Relaxed point defects in Cd5Se4S (P3m1)

Each is one defect in a periodic cell, named by the atoms that it adds and removes. Nearby atoms may have rearranged, and its site needn't be the most stable one. Unless it was free, the lattice is the bulk crystal's, which may come from another functional.

Sb in place of one S atom (Cd40S7SbSe32, charge +1), relaxed in r2SCAN+rVV10:
80
Lattice="8.5622 0 0 4.2811 7.4151 0 0 0 34.9162" pbc="T T T"
Cd 6.613 3.978 0.032
Cd 0.323 0.089 0.05
S 4.506 2.595 0.617
S 10.924 6.325 0.621
S 6.706 6.357 0.806
Sb 8.89 2.697 1.11
Cd 3.976 2.353 3.053
Cd 10.467 5.967 3.058
Cd 6.363 6.105 3.265
Se 10.114 3.363 3.425
Cd 7.657 1.921 3.591
Se 8.5 7.375 4.144
Se 5.932 3.706 4.313
Se 4.064 6.957 4.312
Cd 8.493 7.392 6.787
Cd 6.297 3.726 6.935
Cd 4.225 7.316 6.93
S 8.422 2.396 7.537
Cd 10.603 3.665 7.497
S 4.189 2.39 7.636
S 6.379 6.162 7.614
S 10.578 6.159 7.632
Cd 8.365 2.349 10.135
Cd 4.187 2.337 10.215
Cd 6.307 6.099 10.16
Cd 10.555 6.152 10.212
Se 10.567 3.625 10.928
Se 12.745 7.335 11.048
Se 6.304 3.65 11.051
Se 8.43 7.328 11.114
Cd 10.693 3.72 13.621
Cd 0.019 0.024 13.713
Cd 6.437 3.74 13.716
Cd 4.3 0.029 13.771
Se 4.258 2.51 14.546
Se 10.713 6.16 14.546
Se 8.562 2.485 14.56
Se 6.416 6.19 14.589
Cd 4.218 2.435 17.203
Cd 8.511 2.428 17.219
Cd 6.363 6.132 17.243
Cd 10.651 6.121 17.204
Se 6.38 3.667 18.087
Se 10.663 3.675 18.095
Se 8.533 7.389 18.072
Se 12.795 7.385 18.089
Cd 0.065 0.057 20.729
Cd 4.359 0.059 20.711
Cd 2.22 3.768 20.731
Cd 6.489 3.758 20.727
Se 4.336 2.509 21.618
Se 8.621 2.517 21.601
Se 6.48 6.223 21.589
Se 10.755 6.223 21.619
Cd 4.26 2.445 24.25
Cd 8.557 2.455 24.23
Cd 6.41 6.158 24.218
Cd 10.683 6.15 24.25
Se 6.43 3.704 25.122
Se 4.291 7.411 25.121
Se 8.561 7.403 25.15
Se 2.145 3.699 25.166
Cd 0.164 0.105 27.73
Cd 6.581 3.817 27.732
Cd 4.413 0.093 27.767
Cd 2.288 3.808 27.789
Se 10.845 6.285 28.65
Se 4.434 2.558 28.653
Se 8.683 2.55 28.68
Se 6.539 6.256 28.698
Cd 4.452 2.501 31.265
Cd 8.657 2.495 31.29
Cd 6.459 6.181 31.312
Cd 10.829 6.285 31.26
Se 2.295 3.783 32.056
Se 4.37 0.036 32.152
Se 0.12 0.078 32.335
Se 6.57 3.747 32.328
Cd 2.495 3.928 34.62
Cd 4.549 0.159 34.742

Sb in place of one S atom (Cd90S17SbSe72, charge -1), relaxed in r2SCAN+rVV10:
180
Lattice="12.8433 0 0 6.4217 11.1226 0 0 0 34.9162" pbc="T T T"
Cd 12.853 0.025 0.036
Cd 10.728 3.705 0.035
Cd 14.981 3.706 0.034
S 4.3 2.468 0.669
S 8.56 2.466 0.667
S 6.431 6.185 0.683
S 10.714 6.196 0.672
S 14.99 6.197 0.67
S 8.582 9.889 0.672
S 12.85 9.891 0.717
S 17.118 9.888 0.668
S 12.852 2.477 0.762
Cd 4.285 2.445 3.215
Cd 8.524 2.442 3.214
Cd 6.406 6.167 3.232
Cd 10.688 6.192 3.219
Cd 14.965 6.188 3.217
Cd 8.569 9.862 3.219
Cd 17.081 9.863 3.214
Cd 12.824 9.872 3.275
Cd 12.827 2.458 3.356
Se 2.173 3.722 4.075
Se 6.409 3.702 4.127
Se 10.642 3.723 4.07
Se 8.545 7.403 4.133
Se 17.115 7.404 4.127
Se 6.406 11.057 4.069
Se 12.832 7.399 4.154
Se 10.686 11.116 4.154
Se 14.971 11.114 4.154
Cd 10.633 3.754 6.749
Cd 6.424 11.047 6.748
Cd 4.272 0.017 6.822
Cd 8.579 0.012 6.823
Cd 6.443 3.729 6.788
Cd 2.26 3.776 6.756
Cd 4.307 7.427 6.788
Cd 8.575 7.427 6.797
Cd 12.852 7.4 6.822
S 4.356 2.478 7.53
S 8.519 2.474 7.53
S 6.435 6.189 7.524
S 10.684 6.22 7.526
S 15.026 6.24 7.529
S 8.586 9.855 7.526
S 12.845 9.888 7.508
S 17.106 9.852 7.529
Sb 12.875 2.495 7.552
Cd 12.815 9.865 10.042
Cd 4.219 2.482 10.056
Cd 8.561 2.475 10.059
Cd 10.683 6.114 10.053
Cd 14.964 6.108 10.054
Cd 6.403 6.166 10.073
Cd 8.502 9.893 10.054
Cd 17.128 9.878 10.059
Cd 12.797 2.434 10.236
Se 6.398 3.691 10.974
Se 8.556 7.407 10.965
Se 12.828 7.389 10.952
Se 17.098 7.398 10.972
Se 10.677 11.116 10.953
Se 14.965 11.11 10.956
Se 2.143 3.703 11.097
Se 10.637 3.711 11.105
Se 6.395 11.052 11.107
Cd 4.294 0.021 13.583
Cd 8.587 0.019 13.587
Cd 6.446 3.725 13.597
Cd 4.305 7.435 13.595
Cd 8.579 7.431 13.587
Cd 12.864 7.423 13.582
Cd 2.205 3.75 13.717
Cd 10.692 3.745 13.727
Cd 6.444 11.108 13.73
Se 6.438 6.193 14.524
Se 12.857 9.898 14.501
Se 4.33 2.464 14.571
Se 8.551 2.465 14.571
Se 12.865 2.492 14.557
Se 10.718 6.231 14.568
Se 14.999 6.231 14.57
Se 8.609 9.882 14.569
Se 17.11 9.886 14.571
Cd 12.818 9.868 17.132
Cd 4.267 2.445 17.2
Cd 8.526 2.446 17.201
Cd 12.819 2.453 17.177
Cd 6.397 6.161 17.154
Cd 10.679 6.174 17.197
Cd 14.958 6.173 17.199
Cd 8.549 9.862 17.198
Cd 17.087 9.862 17.2
Se 6.401 3.706 18.105
Se 10.68 3.695 18.089
Se 14.967 3.694 18.09
Se 4.272 7.393 18.105
Se 8.532 7.394 18.105
Se 12.823 7.417 18.101
Se 10.697 11.099 18.102
Se 14.949 11.1 18.103
Se 19.245 11.104 18.088
Cd 0.019 0.018 20.722
Cd 4.306 0.015 20.735
Cd 8.577 0.015 20.736
Cd 2.159 3.725 20.724
Cd 6.441 3.73 20.737
Cd 10.722 3.725 20.722
Cd 4.304 7.431 20.737
Cd 8.579 7.432 20.737
Cd 12.863 7.439 20.734
Se 4.294 2.485 21.639
Se 8.578 2.486 21.638
Se 12.857 2.485 21.634
Se 10.719 6.192 21.638
Se 14.997 6.192 21.639
Se 8.576 9.903 21.638
Se 17.14 9.902 21.638
Se 6.437 6.194 21.653
Se 12.858 9.901 21.654
Cd 4.255 2.454 24.276
Cd 8.539 2.454 24.275
Cd 12.819 2.454 24.271
Cd 6.397 6.161 24.289
Cd 10.678 6.16 24.275
Cd 14.959 6.16 24.275
Cd 8.536 9.87 24.275
Cd 12.819 9.869 24.29
Cd 17.101 9.87 24.275
Se 6.402 3.69 25.179
Se 10.685 3.693 25.178
Se 14.962 3.692 25.177
Se 8.545 7.403 25.179
Se 12.823 7.397 25.179
Se 17.101 7.403 25.179
Se 10.679 11.11 25.179
Se 14.967 11.11 25.179
Se 19.245 11.111 25.178
Cd 0.019 0.019 27.819
Cd 4.293 0.019 27.82
Cd 8.588 0.019 27.82
Cd 2.155 3.721 27.819
Cd 6.44 3.717 27.82
Cd 10.725 3.721 27.819
Cd 4.295 7.433 27.82
Cd 8.586 7.433 27.82
Cd 12.862 7.422 27.82
Se 4.292 2.485 28.72
Se 8.58 2.485 28.721
Se 12.857 2.483 28.728
Se 6.436 6.191 28.701
Se 10.717 6.187 28.721
Se 14.998 6.187 28.72
Se 8.573 9.9 28.721
Se 12.857 9.898 28.694
Se 17.142 9.9 28.721
Cd 6.402 6.162 31.346
Cd 12.822 9.868 31.337
Cd 4.251 2.459 31.369
Cd 8.555 2.46 31.37
Cd 12.825 2.455 31.377
Cd 10.685 6.15 31.37
Cd 14.963 6.15 31.369
Cd 8.532 9.877 31.37
Cd 17.115 9.877 31.371
Se 6.406 3.696 32.235
Se 8.545 7.4 32.237
Se 12.828 7.407 32.239
Se 17.111 7.4 32.236
Se 10.692 11.106 32.238
Se 14.962 11.105 32.236
Se 10.693 3.691 32.282
Se 14.965 3.691 32.28
Se 19.25 11.115 32.283
Cd 4.303 -0.001 34.893
Cd 6.433 3.718 34.89
Cd 4.295 7.42 34.891
Cd 8.572 7.422 34.891
Cd 12.854 7.435 34.893
Cd 14.98 11.121 34.891

Sb in place of one S atom (Cd90S17SbSe72, atomic moments summing to 0.5 μB), relaxed in r2SCAN+rVV10:
180
Lattice="12.8433 0 0 6.4217 11.1226 0 0 0 34.9162" pbc="T T T"
Cd 0.043 0.034 0.045
Cd 4.328 0.009 0.02
Cd 8.602 0.021 0.041
Cd 6.478 3.727 0.016
Cd 10.756 3.723 0.043
Cd 4.328 7.449 0.015
Cd 8.602 7.435 0.037
Cd 12.876 7.447 0.02
Cd 2.178 3.726 0.078
S 4.339 2.481 0.711
S 6.457 6.197 0.729
S 10.744 6.199 0.746
S 15.023 6.22 0.711
S 8.604 9.907 0.743
S 8.609 2.491 0.754
S 12.88 2.49 0.798
S 12.885 9.907 0.761
S 17.167 9.912 0.751
Cd 4.366 2.456 3.241
Cd 15.017 6.25 3.24
Cd 8.616 2.48 3.289
Cd 12.883 2.482 3.349
Cd 6.44 6.183 3.26
Cd 10.728 6.174 3.278
Cd 8.583 9.897 3.275
Cd 12.87 9.894 3.3
Cd 17.163 9.913 3.286
Se 2.238 3.757 4.045
Se 4.305 0.008 4.182
Se 8.596 0.012 4.194
Se 6.473 3.721 4.173
Se 10.733 3.726 4.233
Se 4.323 7.44 4.173
Se 8.583 7.42 4.161
Se 12.866 7.421 4.182
Se 6.46 11.121 4.225
Cd 2.318 3.809 6.674
Cd 4.328 0.015 6.824
Cd 8.611 0.024 6.838
Cd 6.449 3.727 6.813
Cd 4.314 7.431 6.815
Cd 8.552 7.413 6.799
Cd 12.883 7.443 6.824
Cd 10.597 3.865 6.907
Cd 6.506 10.967 6.9
S 4.351 2.48 7.533
S 15.03 6.233 7.534
S 8.539 2.487 7.578
Sb 12.916 2.52 7.568
S 6.436 6.186 7.553
S 10.702 6.302 7.586
S 8.665 9.827 7.585
S 12.887 9.91 7.552
S 17.133 9.859 7.576
Cd 4.162 2.436 10.056
Cd 8.436 2.447 10.106
Cd 6.37 6.145 10.089
Cd 14.901 6.086 10.057
Cd 10.655 6.164 10.11
Cd 8.53 9.844 10.11
Cd 17.044 9.786 10.105
Cd 12.799 9.856 10.082
Cd 12.55 2.303 10.34
Se 14.812 3.603 10.937
Se 6.295 3.678 11.003
Se 17.04 7.317 11.004
Se 8.5 7.375 11.019
Se 12.808 7.385 10.996
Se 10.663 11.099 10.997
Se 14.942 11.095 10.998
Se 10.515 3.729 11.107
Se 6.351 10.948 11.103
Cd 6.354 3.685 13.639
Cd 14.903 3.661 13.59
Cd 12.8 7.384 13.637
Cd 17.073 7.367 13.639
Cd 10.654 11.099 13.638
Cd 14.933 11.092 13.634
Cd 10.599 3.693 13.748
Cd 8.508 7.386 13.651
Cd 19.198 11.045 13.744
Se 4.198 2.448 14.531
Se 12.768 2.43 14.544
Se 14.923 6.118 14.531
Se 12.788 9.853 14.541
Se 8.461 2.422 14.583
Se 6.371 6.148 14.56
Se 10.653 6.176 14.579
Se 8.532 9.847 14.577
Se 17.033 9.823 14.582
Cd 4.196 2.425 17.172
Cd 8.472 2.417 17.224
Cd 12.769 2.421 17.189
Cd 6.35 6.13 17.201
Cd 10.632 6.148 17.218
Cd 14.906 6.116 17.172
Cd 8.504 9.831 17.217
Cd 12.775 9.84 17.179
Cd 17.038 9.824 17.223
Se 6.334 3.663 18.105
Se 10.63 3.665 18.089
Se 14.909 3.657 18.101
Se 8.488 7.367 18.122
Se 12.788 7.375 18.098
Se 17.047 7.352 18.105
Se 10.645 11.085 18.098
Se 14.909 11.073 18.124
Se 19.196 11.072 18.09
Cd 4.27 -0.001 20.741
Cd 6.397 3.703 20.748
Cd 10.685 3.702 20.732
Cd 14.964 3.7 20.746
Cd 12.833 7.413 20.741
Cd 17.104 7.401 20.747
Cd 19.247 11.117 20.732
Cd 8.545 7.41 20.767
Cd 14.964 11.115 20.769
Se 12.818 2.46 21.648
Se 10.689 6.168 21.648
Se 8.543 9.885 21.649
Se 17.109 9.873 21.65
Se 4.256 2.462 21.659
Se 8.54 2.469 21.65
Se 6.399 6.169 21.66
Se 14.961 6.165 21.659
Se 12.817 9.875 21.663
Cd 4.247 2.446 24.302
Cd 12.809 2.446 24.292
Cd 8.528 2.451 24.294
Cd 6.385 6.153 24.305
Cd 10.673 6.153 24.291
Cd 14.95 6.154 24.302
Cd 8.529 9.865 24.292
Cd 12.807 9.86 24.307
Cd 17.094 9.859 24.294
Se 6.392 3.684 25.207
Se 10.675 3.687 25.198
Se 14.952 3.684 25.202
Se 8.536 7.395 25.192
Se 12.813 7.391 25.206
Se 17.094 7.395 25.207
Se 10.671 11.101 25.207
Se 14.958 11.103 25.193
Se 19.237 11.102 25.198
Cd 0.022 0.015 27.84
Cd 8.586 0.014 27.836
Cd 2.161 3.72 27.844
Cd 10.726 3.72 27.84
Cd 8.584 7.429 27.834
Cd 12.865 7.424 27.85
Cd 4.299 0.015 27.85
Cd 6.441 3.717 27.851
Cd 4.299 7.429 27.851
Se 6.441 6.19 28.746
Se 12.862 9.897 28.744
Se 4.295 2.483 28.76
Se 8.583 2.48 28.75
Se 12.861 2.481 28.754
Se 10.717 6.187 28.75
Se 15 6.185 28.76
Se 8.576 9.894 28.751
Se 17.142 9.9 28.75
Cd 4.278 2.472 31.41
Cd 8.576 2.464 31.397
Cd 12.857 2.473 31.401
Cd 6.431 6.177 31.393
Cd 10.703 6.17 31.398
Cd 14.988 6.166 31.41
Cd 8.56 9.882 31.399
Cd 12.851 9.884 31.389
Cd 17.131 9.893 31.398
Se 0.009 0.005 32.31
Se 8.569 -0.001 32.306
Se 2.148 3.706 32.331
Se 6.436 3.707 32.285
Se 10.716 3.704 32.309
Se 4.293 7.419 32.284
Se 8.571 7.415 32.303
Se 12.847 7.416 32.289
Se 10.711 11.117 32.289
